Relaxed structures: I4/mmm NbGa3(101) on I-42d CuAlS2(101)

5 cells of NbGa3(101) on 3 of CuAlS2(101), with [1-1-1] along [010]; the film is strained by +4.3% and −0.8% in the plane and −1.0% along its normal. The learned potential PET-MAD placed the film on the substrate, for up to three pairs of terminations. DFT then relaxed up to 6 Å on each side of the interface, with the rest of the substrate held and the rest of the film rigid, and the same atoms of each slab alone.

The interface (24 Al, 24 Cu, 60 Ga, 20 Nb and 48 S atoms), relaxed in r2SCAN+rVV10:
176
Lattice="5.2772 0 0 -2.6386 17.5555 0 0 0 44.8" pbc="T T F"
S 1.328 1.626 6.522
S 3.966 7.478 6.522
S 1.328 13.33 6.522
S 1.307 5.178 7.454
S -1.332 11.03 7.454
S 1.307 16.882 7.454
Al 2.225 3.203 7.68
Al -0.414 9.055 7.68
Al 2.225 14.907 7.68
Al 0.011 0.973 8.16
Al 2.65 6.825 8.16
Al 0.011 12.676 8.16
S 4.05 2.791 8.863
S 1.412 8.643 8.863
S -1.227 14.494 8.863
Cu 0.157 4.574 9.322
Cu 2.795 10.426 9.322
Cu 0.156 16.278 9.322
S 1.29 0.417 9.976
S 3.929 6.269 9.976
S 1.29 12.121 9.976
Cu 2.597 2.208 10.526
Cu -0.042 8.059 10.526
Cu 2.597 13.911 10.526
S 1.332 4.004 11.203
S -1.307 9.855 11.203
S 1.332 15.707 11.203
Al 2.639 5.755 11.75
Al 0 11.607 11.75
Al 2.639 17.459 11.75
S 3.993 1.663 12.339
S 1.354 7.515 12.339
S -1.284 13.367 12.339
Al 0 3.424 12.928
Al 2.639 9.276 12.928
Al 0 15.128 12.928
S 3.958 5.169 13.486
S 1.319 11.02 13.486
S -1.319 16.872 13.486
Cu 2.639 1.093 14.105
Cu 0 6.945 14.105
Cu 2.639 12.797 14.105
S 1.284 2.853 14.694
S 3.923 8.705 14.694
S 1.284 14.557 14.694
Cu 2.639 4.614 15.283
Cu 0 10.466 15.283
Cu 2.639 16.317 15.283
S 3.958 0.538 15.903
S 1.319 6.39 15.903
S -1.319 12.242 15.903
Al 0 2.283 16.461
Al 2.639 8.134 16.461
Al 0 13.986 16.461
S 3.993 4.043 17.049
S 1.354 9.895 17.049
S -1.284 15.747 17.049
Al 0 5.803 17.638
Al 2.639 11.655 17.638
Al 0 17.507 17.638
S 1.319 1.696 18.196
S 3.958 7.548 18.196
S 1.319 13.4 18.196
Cu 2.639 3.472 18.816
Cu 0 9.324 18.816
Cu 2.639 15.176 18.816
S 1.267 5.234 19.403
S -1.305 11.119 19.358
S 1.289 16.949 19.416
Cu 2.696 6.931 20.017
Cu 0.06 12.849 20.043
Cu 0.053 1.122 20.067
S 1.397 8.762 20.521
S 3.94 2.892 20.598
S -1.294 14.617 20.596
Al -0.074 4.692 21.147
Al 2.68 10.537 21.096
Al 0.001 16.377 21.183
S 1.423 12.268 21.796
S 1.331 0.536 21.901
S 3.941 6.427 21.867
Al 0.025 8.193 22.21
Al 2.587 2.401 22.343
Al 2.772 14 22.395
S -1.088 10.072 22.694
S 1.267 4.147 22.838
S 1.348 15.712 22.887
Cu 0.593 11.552 23.906
Cu 2.448 5.935 24.037
Cu -2.092 17.072 23.992
S 1.191 7.933 24.096
S -1.204 13.046 24.056
S 3.811 1.828 24.167
Cu 2.697 9.695 24.269
Cu -0.541 15.177 24.433
Cu 3.882 4.088 24.761
Ga 1.952 1.066 25.432
Ga 2.419 11.915 25.49
Ga -0.959 8.021 25.555
Ga 0.768 4.886 25.656
Ga 1.422 15.552 25.684
Nb -0.01 13.006 26.408
Nb 1.543 9.325 26.486
Nb 4.906 2.362 26.563
Nb 3.317 5.809 26.624
Nb -1.475 16.39 26.613
Ga -1.06 10.42 26.799
Ga 2.223 3.292 27.1
Ga 2.67 13.894 27.239
Ga 0.608 6.883 27.329
Ga 1.087 17.53 27.26
Ga 3.157 7.961 28.139
Ga 1.485 11.419 28.098
Ga 1.091 0.902 28.202
Ga -0.446 4.385 28.222
Ga 0.052 14.942 28.184
Ga -1.171 12.369 28.924
Ga 3.611 1.901 29.023
Ga 2.039 5.326 29.012
Ga 0.373 8.945 28.98
Ga 2.529 15.918 29.016
Nb 0.914 2.89 29.938
Nb -0.709 6.429 29.912
Nb 2.988 9.949 29.883
Nb 1.426 13.425 29.899
Nb -0.153 16.948 29.921
Ga 5.055 0.417 30.735
Ga 3.485 3.93 30.739
Ga 1.878 7.454 30.696
Ga 0.293 10.962 30.701
Ga -1.276 14.438 30.704
Ga 2.377 1.433 31.604
Ga 0.793 4.944 31.604
Ga -0.79 8.456 31.604
Ga 2.904 11.967 31.604
Ga 1.321 15.478 31.604
Ga -0.301 2.446 32.458
Ga 3.393 5.957 32.458
Ga 1.81 9.468 32.458
Ga 0.226 12.979 32.458
Ga -1.357 16.49 32.458
Nb 2.296 3.469 33.321
Nb 0.713 6.981 33.321
Nb -0.871 10.492 33.321
Nb 2.823 14.003 33.321
Nb 1.24 17.514 33.321
Ga 1.18 0.989 34.189
Ga -0.403 4.501 34.189
Ga 3.291 8.012 34.189
Ga 1.708 11.523 34.189
Ga 0.124 15.034 34.189
Ga 3.789 2.004 35.066
Ga 2.206 5.515 35.066
Ga 0.623 9.026 35.066
Ga -0.961 12.537 35.066
Ga 2.734 16.048 35.066
Ga 1.133 3.025 35.837
Ga -0.45 6.536 35.837
Ga 3.244 10.047 35.837
Ga 1.661 13.558 35.837
Ga 0.078 17.069 35.837
Nb 0 0.54 36.767
Nb 3.694 4.051 36.767
Nb 2.11 7.562 36.767
Nb 0.527 11.073 36.767
Nb -1.056 14.584 36.767
Ga 2.736 1.658 37.754
Ga 1.153 5.169 37.754
Ga -0.43 8.681 37.754
Ga 3.264 12.192 37.754
Ga 1.68 15.703 37.754
Ga 0.394 2.767 38.34
Ga 4.088 6.278 38.34
Ga 2.505 9.789 38.34
Ga 0.922 13.3 38.34
Ga -0.662 16.811 38.34

The strained slab of I4/mmm NbGa3(101) alone (60 Ga and 20 Nb atoms), relaxed in r2SCAN+rVV10:
80
Lattice="5.2772 0 0 -2.6386 17.5555 0 0 0 25.92" pbc="T T F"
Ga 2.188 1.308 6.641
Ga 0.606 4.819 6.641
Ga -0.979 8.33 6.641
Ga 2.717 11.841 6.641
Ga 1.133 15.352 6.641
Nb -0.346 2.413 7.548
Nb 3.348 5.924 7.547
Nb 1.765 9.435 7.547
Nb 0.182 12.946 7.548
Nb -1.401 16.457 7.547
Ga 2.325 3.444 7.983
Ga 0.741 6.956 7.982
Ga -0.841 10.466 7.982
Ga 2.852 13.978 7.983
Ga 1.269 17.489 7.982
Ga 1.175 0.968 9.145
Ga -0.408 4.479 9.145
Ga 3.287 7.99 9.145
Ga 1.703 11.501 9.145
Ga 0.12 15.012 9.145
Ga 3.64 1.89 9.948
Ga 2.057 5.402 9.948
Ga 0.474 8.912 9.948
Ga -1.109 12.423 9.948
Ga 2.585 15.935 9.948
Nb 0.911 2.938 10.911
Nb -0.672 6.449 10.911
Nb 3.022 9.961 10.911
Nb 1.439 13.472 10.911
Nb -0.144 16.983 10.911
Ga 5.081 0.442 11.674
Ga 3.498 3.953 11.674
Ga 1.915 7.464 11.674
Ga 0.331 10.975 11.674
Ga -1.252 14.486 11.674
Ga 2.406 1.465 12.59
Ga 0.823 4.976 12.59
Ga -0.76 8.487 12.59
Ga 2.934 11.998 12.59
Ga 1.351 15.509 12.59
Ga -0.271 2.477 13.444
Ga 3.423 5.988 13.444
Ga 1.84 9.499 13.444
Ga 0.256 13.01 13.444
Ga -1.327 16.522 13.444
Nb 2.326 3.501 14.307
Nb 0.743 7.012 14.307
Nb -0.841 10.523 14.307
Nb 2.853 14.034 14.307
Nb 1.27 17.545 14.307
Ga 1.21 1.021 15.175
Ga -0.373 4.532 15.175
Ga 3.321 8.043 15.175
Ga 1.738 11.554 15.175
Ga 0.154 15.065 15.175
Ga 3.819 2.035 16.052
Ga 2.236 5.546 16.052
Ga 0.653 9.057 16.052
Ga -0.931 12.568 16.052
Ga 2.763 16.079 16.052
Ga 1.163 3.056 16.823
Ga -0.42 6.567 16.823
Ga 3.274 10.078 16.823
Ga 1.691 13.589 16.823
Ga 0.107 17.1 16.823
Nb 0.029 0.571 17.753
Nb 3.723 4.082 17.753
Nb 2.14 7.593 17.753
Nb 0.557 11.104 17.753
Nb -1.026 14.616 17.753
Ga 2.766 1.69 18.74
Ga 1.183 5.201 18.74
Ga -0.401 8.712 18.74
Ga 3.293 12.223 18.74
Ga 1.71 15.734 18.74
Ga 0.424 2.798 19.326
Ga 4.118 6.31 19.326
Ga 2.535 9.821 19.326
Ga 0.952 13.332 19.326
Ga -0.632 16.843 19.326

The interface (24 Al, 24 Cu, 60 Ga, 20 Nb and 48 S atoms), relaxed in r2SCAN+rVV10:
176
Lattice="5.2772 0 0 -2.6386 17.5555 0 0 0 46.08" pbc="T T F"
S 3.625 3.98 7.101
S 0.986 9.832 7.101
S -1.652 15.684 7.101
Cu -0.097 2.683 7.71
Cu 2.542 8.535 7.71
Cu -0.097 14.387 7.71
Cu -0.326 5.254 8.339
Cu 2.312 11.106 8.339
Cu -0.326 16.958 8.339
S 1.429 1.525 8.64
S 4.068 7.377 8.64
S 1.43 13.229 8.64
Al 2.724 3.387 9.043
Al 0.085 9.239 9.043
Al 2.724 15.091 9.043
S 1.389 5.112 9.757
S -1.249 10.964 9.757
S 1.389 16.816 9.757
Al -0.009 1.062 10.338
Al 2.629 6.914 10.338
Al -0.009 12.766 10.338
S 3.947 2.801 10.896
S 1.308 8.653 10.896
S -1.331 14.505 10.896
Cu -0.001 4.571 11.5
Cu 2.637 10.423 11.5
Cu -0.001 16.274 11.5
S 1.285 0.474 12.095
S 3.923 6.326 12.095
S 1.285 12.177 12.095
Cu 2.639 2.234 12.684
Cu 0 8.086 12.684
Cu 2.639 13.938 12.684
S 1.319 4.01 13.303
S -1.319 9.862 13.303
S 1.319 15.714 13.303
Al 2.639 5.755 13.861
Al 0 11.607 13.861
Al 2.639 17.459 13.861
S 3.993 1.663 14.45
S 1.354 7.515 14.45
S -1.284 13.367 14.45
Al 0 3.424 15.039
Al 2.639 9.276 15.039
Al 0 15.128 15.039
S 3.958 5.169 15.597
S 1.319 11.02 15.597
S -1.319 16.872 15.597
Cu 2.639 1.093 16.216
Cu 0 6.945 16.216
Cu 2.639 12.797 16.216
S 1.284 2.853 16.805
S 3.923 8.705 16.805
S 1.284 14.557 16.805
Cu 2.639 4.614 17.394
Cu 0 10.466 17.394
Cu 2.639 16.317 17.394
S 3.958 0.538 18.014
S 1.319 6.39 18.014
S -1.319 12.242 18.014
Al 0 2.283 18.571
Al 2.639 8.134 18.571
Al 0 13.986 18.571
S 3.993 4.043 19.16
S 1.354 9.895 19.16
S -1.284 15.747 19.16
Al -0.001 5.804 19.723
Al 2.64 11.657 19.759
Al 0.008 17.503 19.758
S 1.309 1.677 20.311
S 3.97 7.547 20.304
S 1.314 13.4 20.332
Cu 2.66 3.419 20.917
Cu 0.028 9.299 20.931
Cu 2.676 15.155 20.98
S 1.342 5.226 21.415
S -1.316 11.071 21.513
S 1.278 16.921 21.537
Cu -0.001 1.127 22.127
Cu 2.714 6.933 22.127
Cu -0.032 12.895 22.148
S 3.967 2.909 22.714
S 1.347 8.68 22.699
S -1.36 14.628 22.841
Al -0.001 4.681 23.121
Al 2.652 10.428 23.223
Al -0.07 16.437 23.289
S 1.394 12.199 23.809
S 1.419 0.75 23.863
S 4.049 6.354 23.89
Al 0.274 7.91 24.568
Al 2.79 2.54 24.674
S 1.435 4.464 24.813
Al 2.862 13.771 24.788
S -1.307 9.55 24.9
S 1.34 15.684 24.945
Ga 0.667 1.215 26.269
Ga 4.307 4.587 26.332
Ga 2.405 8.323 26.262
Ga 1.096 11.867 26.264
Ga -0.537 15.151 26.336
Nb 1.599 5.726 27.114
Nb -0.006 9.426 27.159
Nb 3.346 2.293 27.309
Nb -1.545 12.901 27.298
Nb 2.252 16.352 27.275
Ga 4.189 6.872 27.558
Ga -0.394 17.361 27.766
Ga 0.654 3.269 27.93
Ga 2.632 10.399 27.875
Ga 1.127 13.881 27.915
Ga 1.43 7.825 28.808
Ga 4.803 0.826 28.899
Ga 3.123 4.386 28.852
Ga -0.029 11.394 28.87
Ga -1.585 14.907 28.932
Ga 0.371 5.355 29.616
Ga -1.215 8.821 29.604
Ga 2.032 1.789 29.693
Ga 2.5 12.36 29.692
Ga 0.954 15.879 29.691
Nb 4.587 2.879 30.59
Nb 2.98 6.395 30.557
Nb 1.404 9.882 30.577
Nb -0.162 13.395 30.605
Nb -1.726 16.905 30.617
Ga 3.482 0.373 31.411
Ga 1.871 3.907 31.376
Ga 0.278 7.401 31.372
Ga -1.293 10.889 31.392
Ga 2.406 14.419 31.423
Ga 0.785 1.394 32.282
Ga 4.479 4.905 32.282
Ga 2.896 8.416 32.282
Ga 1.312 11.928 32.282
Ga -0.271 15.439 32.282
Ga 3.384 2.407 33.135
Ga 1.801 5.918 33.135
Ga 0.218 9.429 33.135
Ga -1.365 12.94 33.135
Ga 2.329 16.451 33.135
Nb 0.704 3.43 33.998
Nb -0.879 6.941 33.998
Nb 2.815 10.453 33.998
Nb 1.232 13.964 33.998
Nb -0.351 17.475 33.998
Ga 4.865 0.95 34.866
Ga 3.282 4.461 34.866
Ga 1.699 7.973 34.866
Ga 0.116 11.484 34.866
Ga -1.467 14.995 34.866
Ga 2.197 1.964 35.743
Ga 0.614 5.476 35.743
Ga -0.969 8.987 35.743
Ga 2.725 12.498 35.743
Ga 1.142 16.009 35.743
Ga 4.818 2.985 36.514
Ga 3.235 6.497 36.514
Ga 1.652 10.008 36.514
Ga 0.069 13.519 36.514
Ga -1.514 17.03 36.514
Nb 3.685 0.501 37.444
Nb 2.102 4.012 37.444
Nb 0.519 7.523 37.444
Nb -1.064 11.034 37.444
Nb 2.63 14.545 37.444
Ga 1.144 1.619 38.431
Ga -0.439 5.13 38.431
Ga 3.255 8.641 38.431
Ga 1.672 12.152 38.431
Ga 0.089 15.664 38.431
Ga 4.079 2.728 39.017
Ga 2.496 6.239 39.017
Ga 0.913 9.75 39.017
Ga -0.67 13.261 39.017
Ga -2.253 16.772 39.017

The interface (24 Al, 24 Cu, 60 Ga, 20 Nb and 48 S atoms), relaxed in r2SCAN+rVV10:
176
Lattice="5.2772 0 0 -2.6386 17.5555 0 0 0 46.08" pbc="T T F"
S 1.328 1.626 7.109
S 3.966 7.478 7.109
S 1.328 13.33 7.109
S 1.307 5.178 8.041
S -1.332 11.03 8.041
S 1.307 16.882 8.041
Al 2.225 3.203 8.267
Al -0.414 9.055 8.267
Al 2.225 14.907 8.267
Al 0.011 0.973 8.747
Al 2.65 6.825 8.747
Al 0.011 12.676 8.747
S 4.05 2.791 9.45
S 1.412 8.643 9.45
S -1.227 14.494 9.45
Cu 0.157 4.574 9.91
Cu 2.795 10.426 9.91
Cu 0.156 16.278 9.91
S 1.29 0.417 10.564
S 3.929 6.269 10.564
S 1.29 12.121 10.564
Cu 2.597 2.208 11.113
Cu -0.042 8.059 11.113
Cu 2.597 13.911 11.113
S 1.332 4.004 11.79
S -1.307 9.855 11.79
S 1.332 15.707 11.79
Al 2.639 5.755 12.338
Al 0 11.607 12.338
Al 2.639 17.459 12.338
S 3.993 1.663 12.927
S 1.354 7.515 12.927
S -1.284 13.367 12.927
Al 0 3.424 13.515
Al 2.639 9.276 13.515
Al 0 15.128 13.515
S 3.958 5.169 14.073
S 1.319 11.02 14.073
S -1.319 16.872 14.073
Cu 2.639 1.093 14.693
Cu 0 6.945 14.693
Cu 2.639 12.797 14.693
S 1.284 2.853 15.282
S 3.923 8.705 15.282
S 1.284 14.557 15.282
Cu 2.639 4.614 15.87
Cu 0 10.466 15.87
Cu 2.639 16.317 15.87
S 3.958 0.538 16.49
S 1.319 6.39 16.49
S -1.319 12.242 16.49
Al 0 2.283 17.048
Al 2.639 8.134 17.048
Al 0 13.986 17.048
S 3.993 4.043 17.637
S 1.354 9.895 17.637
S -1.284 15.747 17.637
Al 0 5.803 18.226
Al 2.639 11.655 18.226
Al 0 17.507 18.226
S 1.319 1.696 18.783
S 3.958 7.548 18.783
S 1.319 13.4 18.783
Cu 2.639 3.472 19.403
Cu 0 9.324 19.403
Cu 2.639 15.176 19.403
S 1.279 5.243 20.018
S -1.351 11.072 19.965
S 1.295 16.949 20.007
Cu -0.068 12.871 20.518
Cu 0.063 1.125 20.639
Cu 2.714 6.935 20.643
S 1.33 8.723 21.149
S 4.016 2.94 21.157
S -1.315 14.664 21.162
Al 2.581 10.514 21.679
Al 0.014 4.681 21.817
Al -0.021 16.429 21.782
S 1.331 12.299 22.219
S 1.362 0.581 22.444
S 3.952 6.388 22.507
Al 2.597 14.081 22.835
Al 2.725 2.303 22.895
Al 0.013 8.182 22.889
S -1.319 9.959 23.37
S 1.477 4.131 23.495
S 1.197 15.686 23.555
Cu 0.019 11.737 23.952
S 4.149 1.797 24.564
Cu 2.794 5.981 24.699
S 1.118 7.588 24.724
S -1.637 13.315 24.654
Cu 0.344 13.978 25.296
Cu 0.611 2.992 25.366
Cu 3.304 10.041 25.527
Cu 1.195 17.182 25.469
Ga 1.412 0.382 26.111
Ga -0.894 7.68 26.078
Ga 0.986 11.123 26.127
Ga 2.691 4.029 26.171
Ga 2.352 14.787 26.242
Ga 1.796 8.694 27.038
Ga 4.042 1.549 27.143
Ga 0.263 5.019 27.138
Ga 3.415 12.098 27.148
Ga -0.176 15.708 27.086
Nb 3.04 6.117 27.853
Nb 1.365 2.6 27.975
Nb -0.802 9.684 27.951
Nb 0.842 13.211 27.997
Nb 2.459 16.697 28.043
Ga 0.414 7.174 28.628
Ga -1.713 14.213 28.716
Ga 2.479 0.151 28.797
Ga 4.073 3.623 28.77
Ga 1.883 10.702 28.813
Ga 1.564 4.659 29.638
Ga 3.106 8.162 29.618
Ga -0.027 1.148 29.719
Ga -0.594 11.692 29.676
Ga 0.993 15.216 29.677
Ga 2.629 2.174 30.508
Ga 4.224 5.684 30.458
Ga 0.478 9.162 30.471
Ga 2.107 12.725 30.486
Ga -1.605 16.195 30.511
Nb 1.63 6.711 31.332
Nb 0.043 3.21 31.378
Nb 3.197 10.208 31.373
Nb -0.494 13.731 31.376
Nb 1.091 17.25 31.393
Ga 1.159 0.721 32.233
Ga 2.742 4.232 32.233
Ga -0.952 7.743 32.233
Ga 0.631 11.254 32.233
Ga 2.214 14.765 32.233
Ga 3.831 1.723 33.084
Ga 0.137 5.234 33.084
Ga 1.72 8.746 33.084
Ga 3.303 12.257 33.084
Ga -0.391 15.768 33.084
Ga 1.232 2.736 33.938
Ga 2.815 6.247 33.938
Ga -0.879 9.758 33.938
Ga 0.704 13.269 33.938
Ga 2.287 16.78 33.938
Nb 2.346 0.249 34.754
Nb 3.929 3.76 34.754
Nb 0.235 7.271 34.754
Nb 1.818 10.783 34.754
Nb -1.876 14.294 34.754
Ga 5.071 1.303 35.697
Ga 1.377 4.814 35.697
Ga 2.96 8.325 35.697
Ga -0.734 11.836 35.697
Ga 0.849 15.347 35.697
Ga 2.545 2.251 36.482
Ga 4.128 5.762 36.482
Ga 0.434 9.274 36.482
Ga 2.017 12.785 36.482
Ga -1.677 16.296 36.482
Ga 0.003 3.277 37.645
Ga 1.586 6.788 37.645
Ga 3.169 10.299 37.645
Ga -0.525 13.81 37.645
Ga 1.058 17.321 37.645
Nb 1.042 0.803 38.126
Nb 2.625 4.314 38.126
Nb -1.069 7.825 38.126
Nb 0.515 11.336 38.126
Nb 2.098 14.847 38.126
Ga 3.504 1.916 39.049
Ga -0.19 5.427 39.049
Ga 1.393 8.938 39.049
Ga 2.976 12.449 39.049
Ga -0.718 15.96 39.049

The strained slab of I4/mmm NbGa3(101) alone (60 Ga and 20 Nb atoms), relaxed in r2SCAN+rVV10:
80
Lattice="5.2772 0 0 -2.6386 17.5555 0 0 0 25.92" pbc="T T F"
Ga 1.851 0.431 6.559
Ga 3.434 3.942 6.559
Ga -0.26 7.453 6.559
Ga 1.323 10.964 6.559
Ga 2.907 14.475 6.559
Ga 4.102 1.572 7.246
Ga 0.408 5.084 7.246
Ga 1.991 8.595 7.246
Ga -1.703 12.106 7.246
Ga -0.12 15.617 7.246
Nb 1.312 2.664 8.197
Nb 2.895 6.175 8.197
Nb -0.799 9.686 8.197
Nb 0.784 13.197 8.197
Nb 2.367 16.708 8.197
Ga 2.45 0.192 9.094
Ga 4.033 3.703 9.094
Ga 0.339 7.215 9.094
Ga 1.922 10.726 9.094
Ga -1.772 14.237 9.094
Ga -0.14 1.19 9.903
Ga 1.443 4.702 9.903
Ga 3.026 8.213 9.903
Ga -0.667 11.724 9.903
Ga 0.916 15.235 9.903
Ga 2.542 2.216 10.751
Ga 4.125 5.727 10.751
Ga 0.431 9.238 10.751
Ga 2.014 12.749 10.751
Ga -1.68 16.261 10.751
Nb -0.049 3.239 11.621
Nb 1.534 6.751 11.621
Nb 3.118 10.262 11.621
Nb -0.576 13.773 11.621
Nb 1.007 17.284 11.621
Ga 1.073 0.766 12.494
Ga 2.656 4.277 12.494
Ga -1.038 7.788 12.494
Ga 0.545 11.3 12.494
Ga 2.128 14.811 12.494
Ga 3.746 1.768 13.344
Ga 0.052 5.28 13.344
Ga 1.635 8.791 13.344
Ga 3.218 12.302 13.344
Ga -0.476 15.813 13.344
Ga 1.146 2.781 14.198
Ga 2.729 6.292 14.198
Ga -0.965 9.803 14.198
Ga 0.619 13.314 14.198
Ga 2.202 16.825 14.198
Nb 2.26 0.294 15.014
Nb 3.844 3.806 15.014
Nb 0.15 7.317 15.014
Nb 1.733 10.828 15.014
Nb -1.961 14.339 15.014
Ga 4.986 1.348 15.958
Ga 1.292 4.859 15.958
Ga 2.875 8.37 15.958
Ga -0.819 11.881 15.958
Ga 0.764 15.392 15.958
Ga 2.46 2.297 16.742
Ga 4.043 5.808 16.742
Ga 0.349 9.319 16.742
Ga 1.932 12.83 16.742
Ga -1.762 16.341 16.742
Ga -0.083 3.322 17.905
Ga 1.5 6.833 17.905
Ga 3.084 10.344 17.905
Ga -0.61 13.855 17.905
Ga 0.973 17.366 17.905
Nb 0.957 0.848 18.386
Nb 2.54 4.359 18.386
Nb -1.154 7.87 18.386
Nb 0.429 11.381 18.386
Nb 2.012 14.892 18.386
Ga 3.418 1.961 19.309
Ga -0.276 5.472 19.309
Ga 1.308 8.983 19.309
Ga 2.891 12.495 19.309
Ga -0.803 16.006 19.309
